Relaxed structures: I41/amd Sn(100) on Fm-3m ScSe(100)

5 cells of Sn(100) on 6 of ScSe(100), with [01-2] along [01-3]; the film is strained by +0.4% and −4.4% in the plane and +2.0% along its normal. The learned potential PET-MAD placed the film on the substrate, for up to three pairs of terminations. DFT then relaxed up to 6 Å on each side of the interface, with the rest of the substrate held and the rest of the film rigid, and the same atoms of each slab alone.

The interface (Sc30Se30Sn40), relaxed in r2SCAN+rVV10:
100
Lattice="3.8564 7.7129 0 -7.7129 7.7129 0 0 0 38.4" pbc="T T F"
Se -1.93 5.774 7.659
Se 1.927 5.774 7.659
Se -5.786 9.631 7.659
Se -1.93 9.631 7.659
Se 1.927 9.631 7.659
Se -1.93 13.487 7.659
Sc -0.002 3.846 8.015
Sc -3.858 7.703 8.015
Sc -0.002 7.703 8.015
Sc -3.858 11.559 8.015
Sc -0.002 11.559 8.015
Sc -3.858 15.416 8.015
Sc -1.929 5.774 10.441
Sc 1.928 5.774 10.441
Sc -5.785 9.631 10.441
Sc -1.929 9.631 10.441
Sc 1.928 9.631 10.441
Sc -1.929 13.487 10.441
Se -0.003 3.847 10.582
Se -3.859 7.703 10.582
Se -0.003 7.703 10.582
Se -3.859 11.56 10.582
Se -0.003 11.56 10.582
Se -3.859 15.416 10.582
Sc 0 0 13.231
Se -1.928 1.928 13.231
Sc -3.856 3.856 13.231
Sc 0 3.856 13.231
Se -5.785 5.785 13.231
Se -1.928 5.785 13.231
Se 1.928 5.785 13.231
Sc -3.856 7.713 13.231
Sc 0 7.713 13.231
Se -5.785 9.641 13.231
Se -1.928 9.641 13.231
Sc -3.856 11.569 13.231
Sc -1.927 1.928 15.933
Sc -5.785 5.784 15.933
Sc -1.932 5.79 15.935
Sc 1.933 5.778 15.935
Sc -5.788 9.648 15.936
Sc -1.924 9.635 15.935
Se 0.001 0 16.026
Se -3.856 3.856 16.022
Se -0.004 3.86 16.02
Se -3.861 7.717 16.02
Se 0.005 7.709 16.019
Se -3.852 11.565 16.02
Se 1.957 5.748 18.624
Se -5.781 5.783 18.621
Se -1.959 5.821 18.624
Se -1.899 9.606 18.624
Se 1.926 9.642 18.621
Se -5.816 9.679 18.624
Sc -7.711 7.71 19.323
Sc 0.001 11.567 19.341
Sc -0.071 3.912 19.355
Sc 0.067 7.656 19.355
Sc -3.926 7.773 19.354
Sc -3.788 11.516 19.353
Sn -2.214 3.524 21.823
Sn 0.015 5.786 21.81
Sn -6.088 7.332 21.818
Sn 2.25 8.116 21.818
Sn -3.851 9.655 21.809
Sn -1.625 11.923 21.824
Sn 0.806 2.615 21.856
Sn -3.054 6.501 21.858
Sn -0.777 8.95 21.857
Sn -4.637 12.837 21.853
Sn -2.286 3.386 24.742
Sn -0.01 5.923 24.73
Sn -6.175 7.486 24.74
Sn 2.342 7.964 24.741
Sn -3.824 9.527 24.729
Sn -1.545 12.064 24.744
Sn 0.757 2.852 24.771
Sn -3.094 6.447 24.774
Sn -0.738 9.005 24.773
Sn -4.588 12.6 24.769
Sn 0.805 2.554 27.769
Sn -2.322 3.634 27.768
Sn 0.034 5.639 27.769
Sn -3.093 6.719 27.768
Sn -6.137 7.182 27.769
Sn 2.306 8.261 27.768
Sn -0.738 8.725 27.769
Sn -3.864 9.804 27.768
Sn -1.509 11.81 27.769
Sn -4.636 12.889 27.768
Sn 0.769 2.841 30.744
Sn -2.282 3.356 30.744
Sn -0.002 5.926 30.744
Sn -3.053 6.441 30.744
Sn -6.172 7.468 30.744
Sn 2.346 7.984 30.744
Sn -0.773 9.011 30.744
Sn -3.825 9.526 30.744
Sn -1.545 12.096 30.744
Sn -4.596 12.611 30.744

The strained slab of I41/amd Sn(100) alone (Sn40), relaxed in r2SCAN+rVV10:
40
Lattice="3.8564 7.7129 0 -7.7129 7.7129 0 0 0 22.4" pbc="T T F"
Sn 0.78 2.787 6.707
Sn -2.303 3.399 6.707
Sn 0.008 5.872 6.707
Sn -3.074 6.484 6.707
Sn -6.162 7.415 6.707
Sn 2.325 8.027 6.707
Sn -0.763 8.957 6.707
Sn -3.845 9.57 6.707
Sn -1.534 12.043 6.707
Sn -4.617 12.655 6.707
Sn 0.776 2.696 9.684
Sn -2.298 3.492 9.684
Sn 0.005 5.782 9.684
Sn -3.07 6.577 9.684
Sn -6.166 7.324 9.684
Sn 2.33 8.12 9.684
Sn -0.767 8.867 9.683
Sn -3.841 9.662 9.684
Sn -1.538 11.952 9.683
Sn -4.612 12.748 9.684
Sn 0.803 2.557 12.688
Sn -2.324 3.636 12.687
Sn 0.032 5.642 12.688
Sn -3.095 6.721 12.687
Sn -6.139 7.184 12.688
Sn 2.304 8.264 12.687
Sn -0.74 8.727 12.688
Sn -3.866 9.806 12.687
Sn -1.511 11.812 12.688
Sn -4.638 12.892 12.687
Sn 0.767 2.843 15.664
Sn -2.284 3.359 15.663
Sn -0.004 5.928 15.664
Sn -3.055 6.444 15.663
Sn -6.174 7.471 15.664
Sn 2.344 7.986 15.663
Sn -0.775 9.014 15.664
Sn -3.827 9.529 15.663
Sn -1.547 12.099 15.664
Sn -4.598 12.614 15.663
